Relaxed crystal structures

Sn3Mo15Se19 (P21/m), relaxed in r2SCAN:
{"group": "P2_1/m", "cell": {"a": 9.97, "b": 19.455, "c": 10.006, "beta": 120.18}, "sites": [["Sn", "2e", 0.1721, 0.25, 0.4601], ["Sn", "4f", 0.3246, 0.1064, 0.0883], ["Mo", "2e", 0.5104, 0.25, 0.664], ["Mo", "2e", 0.6526, 0.25, 0.9784], ["Mo", "2e", 0.8276, 0.25, 0.8383], ["Mo", "4f", 0.0109, 0.5558, 0.3512], ["Mo", "4f", 0.1495, 0.5572, 0.6626], ["Mo", "4f", 0.1534, 0.0558, 0.5101], ["Mo", "4f", 0.1885, 0.6349, 0.0112], ["Mo", "4f", 0.3167, 0.6356, 0.3135], ["Mo", "4f", 0.4884, 0.6349, 0.1822], ["Se", "2e", 0.3531, 0.25, 0.8109], ["Se", "2e", 0.6832, 0.25, 0.5396], ["Se", "2e", 0.9522, 0.25, 0.1364], ["Se", "4f", 0.0104, 0.6409, 0.1341], ["Se", "4f", 0.0209, 0.6617, 0.5025], ["Se", "4f", 0.0263, 0.053, 0.2123], ["Se", "4f", 0.2954, 0.0504, 0.8203], ["Se", "4f", 0.3141, 0.5531, 0.5307], ["Se", "4f", 0.3313, 0.5303, 0.1708], ["Se", "4f", 0.368, 0.6417, 0.8811], ["Se", "4f", 0.385, 0.1326, 0.5136]]}

Li3Mo15Se19 (P21/m), relaxed in r2SCAN:
{"group": "P2_1/m", "cell": {"a": 9.933, "b": 19.637, "c": 9.594, "beta": 119.4}, "sites": [["Li", "2e", 0.0411, 0.25, 0.3235], ["Li", "4f", 0.4282, 0.0954, 0.1609], ["Mo", "2e", 0.5108, 0.25, 0.8388], ["Mo", "2e", 0.6422, 0.25, 0.6512], ["Mo", "2e", 0.8191, 0.25, 0.9711], ["Mo", "4f", 0.014, 0.5555, 0.6663], ["Mo", "4f", 0.1489, 0.5568, 0.4852], ["Mo", "4f", 0.1585, 0.0581, 0.6478], ["Mo", "4f", 0.2017, 0.6357, 0.1998], ["Mo", "4f", 0.3226, 0.6361, 1.014], ["Mo", "4f", 0.4973, 0.1346, 0.6777], ["Se", "2e", 0.3442, 0.25, 0.5308], ["Se", "2e", 0.6893, 0.25, 0.1482], ["Se", "2e", 0.9372, 0.25, 0.7829], ["Se", "4f", -0.0042, 0.1598, 0.501], ["Se", "4f", -0.0193, 0.143, 0.1123], ["Se", "4f", 0.0262, 0.0522, 0.8235], ["Se", "4f", 0.2809, 0.0512, 0.4619], ["Se", "4f", 0.3138, 0.5472, 0.7951], ["Se", "4f", 0.3443, 0.5313, 0.1813], ["Se", "4f", 0.3744, 0.143, 0.8696], ["Se", "4f", 0.3837, 0.6407, 0.513]]}

Mo15Se19 (P63/m), relaxed in r2SCAN:
{"group": "P6_3/m", "cell": {"a": 9.614, "c": 19.773}, "sites": [["Mo", "12i", 0.1674, 0.1494, 0.0591], ["Mo", "12i", 0.4996, 0.1838, 0.1342], ["Mo", "6h", 0.8316, 0.4881, 0.25], ["Se", "12i", 0.2938, 0.9692, 0.0476], ["Se", "12i", 0.373, 0.3676, 0.1444], ["Se", "6h", 0.3455, 0.0352, 0.25], ["Se", "4e", 0, 0, 0.1608], ["Se", "4f", "2/3", "1/3", 0.0322]]}

Tl3Mo15Se19 (P21/m), relaxed in r2SCAN:
{"group": "P2_1/m", "cell": {"a": 9.903, "b": 19.588, "c": 10.057, "beta": 119.28}, "sites": [["Tl", "2e", 0.0585, 0.25, 0.3161], ["Tl", "4f", 0.3539, 0.1281, 0.1693], ["Mo", "2e", 0.518, 0.25, 0.8453], ["Mo", "2e", 0.6656, 0.25, 0.6766], ["Mo", "2e", 0.8336, 0.25, 0.9892], ["Mo", "4f", 0.0116, 0.5572, 0.6575], ["Mo", "4f", 0.1492, 0.5548, 0.4876], ["Mo", "4f", 0.1594, 0.0556, 0.6453], ["Mo", "4f", 0.1906, 0.6358, 0.1836], ["Mo", "4f", 0.3232, 0.635, 0.0122], ["Mo", "4f", 0.4899, 0.6347, 0.3092], ["Se", "2e", 0.3686, 0.25, 0.5527], ["Se", "2e", 0.6805, 0.25, 0.139], ["Se", "2e", 0.9639, 0.25, 0.8204], ["Se", "4f", 0.0011, 0.1594, 0.5101], ["Se", "4f", 0.0214, 0.6312, 0.8927], ["Se", "4f", 0.0219, 0.0496, 0.8091], ["Se", "4f", 0.2874, 0.0539, 0.4703], ["Se", "4f", 0.3118, 0.5534, 0.7843], ["Se", "4f", 0.3371, 0.5312, 0.1685], ["Se", "4f", 0.3599, 0.6422, 0.4817], ["Se", "4f", 0.3754, 0.1412, 0.8611]]}

Pb3Mo15Se19 (P21/m), relaxed in r2SCAN:
{"group": "P2_1/m", "cell": {"a": 10.023, "b": 19.555, "c": 10.009, "beta": 119.25}, "sites": [["Pb", "2e", 0.0519, 0.25, 0.33], ["Pb", "4f", 0.4049, 0.1094, 0.1784], ["Mo", "2e", 0.5211, 0.25, 0.8488], ["Mo", "2e", 0.6642, 0.25, 0.6758], ["Mo", "2e", 0.8294, 0.25, 0.9839], ["Mo", "4f", 0.009, 0.5565, 0.6495], ["Mo", "4f", 0.1491, 0.5549, 0.4854], ["Mo", "4f", 0.1607, 0.0569, 0.6502], ["Mo", "4f", 0.1881, 0.6359, 0.1821], ["Mo", "4f", 0.3195, 0.6357, 0.0113], ["Mo", "4f", 0.4862, 0.6356, 0.307], ["Se", "2e", 0.373, 0.25, 0.5544], ["Se", "2e", 0.6862, 0.25, 0.1449], ["Se", "2e", 0.9592, 0.25, 0.816], ["Se", "4f", 0.0009, 0.6596, 0.4743], ["Se", "4f", 0.0172, 0.6332, 0.8866], ["Se", "4f", 0.0267, 0.0519, 0.8116], ["Se", "4f", 0.2889, 0.0546, 0.4779], ["Se", "4f", 0.3145, 0.5515, 0.7875], ["Se", "4f", 0.3298, 0.5315, 0.1661], ["Se", "4f", 0.3626, 0.6408, 0.4842], ["Se", "4f", 0.3797, 0.1415, 0.8682]]}

In3Mo15Se19 (P21/m), relaxed in r2SCAN:
{"group": "P2_1/m", "cell": {"a": 9.955, "b": 19.561, "c": 9.882, "beta": 119.48}, "sites": [["In", "2e", 0.2249, 0.25, 0.1816], ["In", "4f", 0.2925, 0.6218, 0.6579], ["Mo", "2e", 0.181, 0.25, 0.6628], ["Mo", "2e", 0.3499, 0.25, 0.5148], ["Mo", "2e", 0.494, 0.25, 0.8325], ["Mo", "4f", 0.0152, 0.0552, 0.853], ["Mo", "4f", 0.1494, 0.0562, 0.162], ["Mo", "4f", 0.1575, 0.5559, 0.009], ["Mo", "4f", 0.1978, 0.1354, 0.5157], ["Mo", "4f", 0.327, 0.134, 0.817], ["Mo", "4f", 0.4988, 0.1361, 0.6859], ["Se", "2e", 0.0486, 0.25, 0.3616], ["Se", "2e", 0.3227, 0.25, 0.9642], ["Se", "2e", 0.6479, 0.25, 0.6857], ["Se", "4f", 0.0014, 0.6603, 0.0052], ["Se", "4f", 0.0229, 0.1418, 0.643], ["Se", "4f", 0.0228, 0.5532, 0.7064], ["Se", "4f", 0.2839, 0.5519, 0.3136], ["Se", "4f", 0.317, 0.0515, 0.0327], ["Se", "4f", 0.3426, 0.0309, 0.6742], ["Se", "4f", 0.376, 0.1349, 0.3855], ["Se", "4f", 0.3734, 0.6413, 0.0087]]}
